Relaxed structures: Zn0.8125Cd0.1875Se/Hg0.25Zn0.75Se on GaAs(001)

Each layer is strained to the substrate's lattice, and an alloy is one quasirandom cell.

A superlattice of the two layers (Cd5Hg7Se48Zn36), relaxed in r2SCAN:
96
Lattice="7.9917 0 0 0 7.9917 0 0 0 35.2732" pbc="T T T"
Zn 7.967 0.029 0.718
Zn 3.987 0.037 0.764
Cd 3.976 3.971 0.831
Zn 7.964 3.965 0.78
Se 6 0.115 2.139
Se 1.962 0.017 2.166
Se 6.1 3.883 2.31
Se 1.861 4 2.334
Zn 6.039 1.942 3.741
Zn 1.962 1.961 3.685
Zn 1.939 6.053 3.663
Cd 6.031 6.051 3.723
Se 3.989 1.892 5.055
Se 3.866 6.103 5.142
Se 0.018 1.985 5.186
Se 0.114 5.999 5.277
Zn 0.024 0.021 6.624
Zn 3.975 0.024 6.628
Zn 0.031 3.971 6.634
Cd 3.997 3.973 6.632
Se 1.987 0.017 8.049
Se 6.012 0.004 8.013
Se 1.905 3.998 8.181
Se 6.116 4 8.156
Zn 1.969 1.964 9.496
Zn 6.064 1.957 9.496
Zn 1.964 6.046 9.509
Zn 6.061 6.045 9.503
Se 4.004 1.883 10.801
Se 4.008 6.13 10.825
Se 0.035 1.974 10.968
Se 0.02 6.02 10.997
Cd 3.95 3.997 12.296
Zn 0.038 0.019 12.429
Zn 3.967 0.027 12.369
Zn 0.043 3.98 12.374
Se 5.979 0.106 13.738
Se 6.072 3.893 13.774
Se 1.929 4.006 13.93
Se 2.025 7.99 13.88
Zn 2.02 1.995 15.324
Zn 5.98 1.996 15.265
Zn 2.021 6.005 15.34
Cd 5.975 6.002 15.268
Se 4.032 1.997 16.742
Se 7.967 2.09 16.653
Se 0.08 5.895 16.781
Se 3.929 5.991 16.867
Zn 4.022 0.032 18.204
Zn 4.025 3.959 18.227
Zn 7.955 3.952 18.226
Hg 7.909 0.039 18.281
Se 1.99 3.938 19.542
Se 2.118 0.028 19.668
Se 5.993 3.971 19.724
Se 5.834 0.019 19.861
Zn 5.966 2.029 21.248
Zn 5.969 5.96 21.171
Hg 1.998 5.939 21.251
Hg 1.997 2.028 21.354
Se 7.838 5.989 22.746
Se 4.13 2.004 22.85
Se 7.839 1.996 22.825
Se 4.135 5.978 22.769
Zn 4.029 4.022 24.185
Zn 7.911 4.022 24.188
Zn 4.066 7.959 24.19
Zn 7.935 7.961 24.192
Se 1.99 4.102 25.485
Se 2.008 7.866 25.508
Se 5.959 3.999 25.65
Se 5.996 7.987 25.686
Zn 5.969 2.018 27.049
Hg 2.058 1.994 27.074
Zn 2.035 5.967 27.055
Zn 5.967 5.974 27.063
Se 7.986 5.854 28.396
Se 7.867 2.119 28.528
Se 4.019 5.992 28.531
Se 4.153 1.993 28.664
Zn 4.078 4.028 30.013
Zn 7.908 4.027 30.014
Hg 7.891 7.935 29.972
Zn 4.086 7.954 30.015
Se 1.992 4.034 31.265
Se 2.102 7.963 31.368
Se 5.998 4.028 31.575
Se 5.896 7.969 31.674
Hg 1.977 2.038 32.964
Zn 6.001 2.02 33.02
Hg 1.974 5.965 33.067
Zn 5.998 5.978 33.081
Se 4.085 1.928 34.515
Se 7.899 2.019 34.573
Se 4.1 6.077 34.596
Se 7.877 5.972 34.652
